Relaxed structures: Fm-3m NbN(100) on F-43m GaAs(110)

9 cells of NbN(100) on 4 of GaAs(110), with [01-2] along [1-1-1]; the film is strained by +4.7% and −1.2% in the plane and −0.4% along its normal. The learned potential PET-MAD placed the film on the substrate, for up to three pairs of terminations. DFT then relaxed up to 6 Å on each side of the interface, with the rest of the substrate held and the rest of the film rigid, and the same atoms of each slab alone.

The strained slab of Fm-3m NbN(100) alone (54 N and 54 Nb atoms), relaxed in r2SCAN+rVV10:
108
Lattice="7.9899 5.6497 0 -7.9899 5.6497 0 0 0 25.6" pbc="T T F"
N -3.873 3.435 7.076
N -6.509 5.336 7.121
N -2.232 6.074 7.082
N -0.325 8.516 7.12
N -1.197 1.616 7.287
N 0.422 4.179 7.257
N 2.24 6.671 7.267
N 3.118 2.329 7.395
N 4.942 4.796 7.352
Nb 1.019 1.734 7.526
Nb -1.737 3.892 7.484
Nb 2.469 4.578 7.543
Nb -4.282 5.549 7.472
Nb -0.147 6.425 7.47
Nb 4.686 6.961 7.524
Nb -2.542 8.265 7.535
Nb 1.954 8.805 7.459
Nb -0.703 10.588 7.502
Nb -4.062 3.633 9.373
Nb -6.665 5.491 9.432
Nb -2.255 6.102 9.426
Nb -0.522 8.589 9.407
Nb -1.44 1.616 9.532
N -1.753 3.885 9.53
Nb 0.54 4.286 9.491
Nb 4.994 4.975 9.549
N -0.081 6.423 9.543
Nb 2.111 6.566 9.514
N 1.736 8.856 9.514
N 0.799 2.038 9.576
Nb 3.03 2.265 9.556
N 2.808 4.447 9.613
N 7.172 5.125 9.614
N -4.46 5.776 9.585
N 4.297 7.093 9.567
N -2.73 8.325 9.609
N -3.971 3.545 11.608
N -2.106 6.003 11.643
N -0.271 8.5 11.615
N -1.182 1.565 11.719
N 0.397 4.157 11.692
N 4.881 4.808 11.744
N -6.58 5.42 11.685
N 2.336 6.608 11.692
N -4.684 7.842 11.727
Nb 1.064 2.023 11.758
Nb -1.804 3.709 11.781
Nb 2.651 4.295 11.8
Nb -4.255 5.688 11.845
Nb 0.124 6.353 11.792
Nb 4.561 7.058 11.754
Nb -2.452 8.223 11.825
Nb 1.892 8.804 11.819
Nb -0.763 10.61 11.839
Nb -1.51 1.782 13.894
N 0.709 2.096 13.894
Nb 2.929 2.41 13.894
Nb -4.173 3.666 13.894
N -1.954 3.979 13.894
Nb 0.266 4.293 13.894
N 2.485 4.607 13.894
Nb 4.704 4.921 13.894
N 6.924 5.235 13.894
Nb -6.837 5.549 13.894
N -4.617 5.863 13.894
Nb -2.398 6.177 13.894
N -0.178 6.49 13.894
Nb 2.041 6.804 13.894
N 4.26 7.118 13.894
N -2.842 8.374 13.894
Nb -0.622 8.687 13.894
N 1.597 9.001 13.894
N -1.505 1.789 16.048
N 2.933 2.417 16.048
N -4.169 3.672 16.048
N 0.27 4.3 16.048
N 4.709 4.928 16.048
N -6.832 5.555 16.048
N -2.393 6.183 16.048
N 2.046 6.811 16.048
N -0.618 8.694 16.048
Nb 0.714 2.104 16.212
Nb -1.949 3.988 16.212
Nb 2.49 4.615 16.212
Nb 6.928 5.243 16.212
Nb -4.612 5.871 16.212
Nb -0.174 6.499 16.212
Nb 4.265 7.126 16.212
Nb -2.837 8.382 16.212
Nb 1.602 9.009 16.212
Nb -1.509 1.792 18.133
Nb 2.93 2.42 18.133
Nb -4.172 3.676 18.133
Nb 0.267 4.303 18.133
Nb 4.705 4.931 18.133
Nb -6.836 5.559 18.133
Nb -2.397 6.187 18.133
Nb 2.042 6.814 18.133
Nb -0.621 8.697 18.133
N 0.712 2.104 18.396
N -1.951 3.987 18.396
N 2.488 4.615 18.396
N 6.927 5.243 18.396
N -4.614 5.871 18.396
N -0.175 6.498 18.396
N 4.263 7.126 18.396
N -2.839 8.382 18.396
N 1.6 9.009 18.396
